Relaxed structures from a DFT study of Te on Si's site in Si (Fd-3m)

They can include metastable forms and reference structures, such as a clean host or a free molecule. Learned potentials proposed many of the starting structures, and made any amorphous part.

A periodic cell (Si255Te), relaxed in r2SCAN:
256
Lattice="-10.8885 10.8885 10.8885 10.8885 -10.8885 10.8885 10.8885 10.8885 -10.8885" pbc="T T T"
Si 9.527 9.529 -9.527
Si 10.892 8.171 -8.167
Si 8.165 10.888 -8.166
Si 9.535 6.814 -6.806
Si 6.807 14.967 -6.804
Si 5.443 5.447 -5.444
Si 16.329 5.445 -5.444
Si 8.165 8.167 -5.446
Si 13.608 8.166 -5.445
Si 10.887 10.887 -5.445
Si 8.166 13.608 -5.444
Si 5.448 16.326 -5.439
Si 4.086 4.103 -4.063
Si 9.528 4.083 -4.083
Si 6.803 6.807 -4.083
Si 12.248 6.803 -4.087
Si 9.524 9.527 -4.087
Si 6.796 12.249 -4.091
Si 4.083 14.967 -4.08
Si 5.443 2.722 -2.719
Si 10.887 2.72 -2.722
Si 16.33 2.722 -2.721
Si 8.163 5.442 -2.724
Si 13.606 5.43 -2.736
Si 2.718 5.459 -2.707
Si 5.441 8.167 -2.722
Si 10.883 8.162 -2.728
Si 2.721 10.889 -2.722
Si 8.151 10.885 -2.736
Si 5.443 13.608 -2.721
Si 2.724 16.318 -2.707
Si 4.083 1.362 -1.356
Si 9.535 1.36 -1.352
Si 14.969 1.361 -1.36
Si 20.412 1.362 -1.356
Si 1.359 4.086 -1.356
Si 6.804 4.083 -1.359
Si 12.248 4.079 -1.363
Si 17.692 4.082 -1.36
Si 4.081 6.814 -1.352
Si 9.525 6.804 -1.361
Si 14.975 6.786 -1.38
Si 1.36 9.529 -1.36
Si 6.8 9.527 -1.363
Si 12.245 9.524 -1.373
Si 4.082 12.248 -1.36
Si 9.507 12.254 -1.38
Si 1.361 14.963 -1.352
Si 6.803 14.971 -1.36
Si 4.083 17.691 -1.356
Si 1.359 20.415 -1.357
Si -0.001 0.002 0.002
Si 5.443 -0.001 0.002
Si 10.892 -0.002 0.005
Si 16.327 0.002 0.005
Si 2.719 2.722 0.002
Si 8.164 2.72 0.001
Si 13.608 2.721 0
Si -0.001 5.445 0.002
Si 5.441 5.444 0.001
Si 10.883 5.437 -0.004
Si 16.331 5.441 0.001
Si 13.589 8.126 -0.04
Si 2.719 8.171 0.005
Si 8.158 8.162 -0.004
Si 0 10.89 0
Si 5.442 10.887 0
Si 10.847 10.869 -0.04
Si 2.723 13.606 0.005
Si 8.162 13.61 0.001
Si 0.001 16.333 0.001
Si 4.08 -1.359 1.363
Si 9.527 -1.361 1.363
Si 14.969 -1.36 1.363
Si 1.362 1.359 1.363
Si 6.803 1.36 1.362
Si 12.25 1.36 1.364
Si 17.692 1.361 1.363
Si -1.354 4.075 1.362
Si 4.081 4.083 1.361
Si 9.523 4.079 1.361
Si 14.972 4.079 1.36
Si 1.36 6.806 1.363
Si 6.8 6.803 1.361
Si 12.245 6.793 1.358
Si -1.358 9.526 1.36
Si 4.081 9.529 1.363
Si 9.514 9.524 1.358
Si 1.361 12.248 1.363
Si 6.8 12.251 1.36
Si -1.358 14.974 1.361
Si 4.082 14.971 1.363
Si 1.361 17.694 1.361
Si 5.439 -2.717 2.724
Si 10.887 -2.721 2.724
Si 16.332 -2.721 2.721
Si 2.721 0 2.722
Si 8.165 0 2.722
Si 13.609 0 2.723
Si 0.003 2.718 2.724
Si 5.438 2.717 2.721
Si 10.887 2.721 2.721
Si 16.331 2.721 2.724
Si -2.709 5.43 2.726
Si 2.721 5.444 2.722
Si 8.15 5.429 2.72
Si 13.609 5.438 2.723
Si 10.846 8.125 2.703
Si 0 8.167 2.724
Si 5.442 8.166 2.721
Si -2.716 10.889 2.722
Si 2.721 10.889 2.723
Si 8.159 10.888 2.723
Si 0 13.611 2.721
Si 5.442 13.611 2.724
Si -2.708 16.348 2.719
Si 2.721 16.333 2.722
Si 4.081 -4.083 4.083
Si 9.524 -4.079 4.084
Si 14.972 -4.079 4.085
Si 1.362 -1.359 4.082
Si 6.804 -1.36 4.083
Si 12.25 -1.36 4.082
Si 17.692 -1.361 4.082
Si -1.362 1.36 4.084
Si 4.08 1.359 4.082
Si 9.527 1.361 4.082
Si 14.969 1.36 4.082
Si 1.361 4.083 4.084
Si 6.796 4.075 4.083
Si 12.247 4.079 4.085
Si -1.358 6.803 4.084
Si 4.082 6.806 4.082
Si 9.506 6.786 4.088
Si 14.974 6.793 4.087
Si -4.072 9.524 4.087
Si 1.361 9.529 4.082
Si 6.8 9.526 4.085
Si 4.081 12.248 4.082
Si -1.358 12.251 4.085
Si 9.515 12.253 4.087
Si -4.064 14.992 4.088
Si 1.36 14.971 4.082
Si 6.8 14.974 4.084
Si 12.061 9.339 4.271
Si 10.883 -5.438 5.449
Si 8.165 -2.72 5.444
Si 13.608 -2.721 5.445
Si 5.443 0.002 5.443
Si 10.892 0.002 5.44
Si 16.327 -0.002 5.44
Si 2.722 2.722 5.443
Si 8.166 2.722 5.443
Si 13.611 2.721 5.445
Si 0.001 5.444 5.445
Si 5.443 5.445 5.443
Si 10.888 5.441 5.444
Si -2.717 8.162 5.449
Si 2.723 8.171 5.44
Si 8.162 8.167 5.444
Si 0 10.887 5.445
Si 5.442 10.89 5.445
Si -2.72 13.61 5.444
Si 2.719 13.606 5.44
Si 8.159 13.615 5.449
Si -0.001 16.332 5.443
Si 13.629 8.125 5.486
Si -5.404 10.869 5.486
Si 10.847 10.908 5.486
Si 9.525 -6.804 6.806
Si 6.803 -4.083 6.804
Si 12.248 -4.079 6.808
Si 4.083 -1.362 6.801
Si 9.534 -1.36 6.797
Si 14.969 -1.361 6.805
Si 1.359 1.362 6.801
Si 6.807 1.361 6.801
Si 12.249 1.361 6.805
Si -1.362 4.083 6.804
Si 4.082 4.086 6.801
Si 9.527 4.082 6.805
Si -4.083 6.804 6.807
Si 1.361 6.814 6.797
Si 6.802 6.806 6.805
Si 12.244 6.785 6.826
Si -6.803 9.524 6.817
Si -1.358 9.527 6.808
Si 4.082 9.529 6.805
Si 9.506 9.523 6.825
Si 1.36 12.248 6.805
Si 6.8 12.25 6.808
Si -4.064 12.254 6.826
Si 4.081 14.964 6.798
Si 10.883 -8.162 8.173
Si 8.163 -5.442 8.169
Si 5.443 -2.722 8.164
Si 10.887 -2.72 8.167
Si 2.721 0 8.16
Si 8.18 0.003 8.152
Si -0.001 2.722 8.164
Si 5.448 2.727 8.16
Si 10.889 2.722 8.166
Si -2.721 5.442 8.169
Si 8.167 5.447 8.164
Si 2.724 5.459 8.152
Si -5.441 8.162 8.174
Si 0.001 8.167 8.167
Si 5.443 8.169 8.166
Si 10.888 8.167 8.17
Si -8.167 10.888 8.173
Si -2.708 10.885 8.182
Si 2.721 10.889 8.167
Si 8.151 10.892 8.182
Si 9.528 -4.083 9.528
Si 6.824 -1.365 9.508
Si 4.086 1.365 9.516
Si 9.531 1.362 9.525
Si 1.356 4.103 9.508
Si 6.805 4.084 9.527
Si -1.361 6.807 9.528
Si 4.083 6.81 9.525
Si 9.527 6.806 9.529
Si -4.082 9.527 9.532
Si 1.361 9.527 9.529
Si 6.796 9.528 9.536
Si 5.484 0.02 10.848
Si 2.741 2.763 10.848
Si 8.164 -8.166 10.891
Si 8.168 -2.722 10.889
Si 8.172 2.727 10.884
Si -5.445 5.444 10.891
Si -0.001 5.447 10.889
Si 5.448 5.451 10.885
Si -8.166 8.166 10.89
Si -2.723 8.166 10.891
Si 2.722 8.168 10.889
Si 8.166 8.168 10.889
Si 4.267 -1.545 12.065
Si 1.174 1.548 12.063
Si 6.824 -4.103 12.246
Si 6.816 1.365 12.246
Si -1.382 4.103 12.246
Si 4.086 4.095 12.246
Si 1.359 6.809 12.249
Si 6.807 6.81 12.25
Si -4.093 6.814 12.251
Si 5.484 -2.763 13.631
Te 2.72 0 13.612
Si -0.042 2.763 13.631
Si 5.484 2.763 13.591
Si -2.738 5.459 13.614
Si 2.721 5.451 13.611
Si 1.356 4.095 14.976
Si 4.269 1.548 15.159
Si 2.701 2.763 16.374
Si 1.356 1.365 17.706
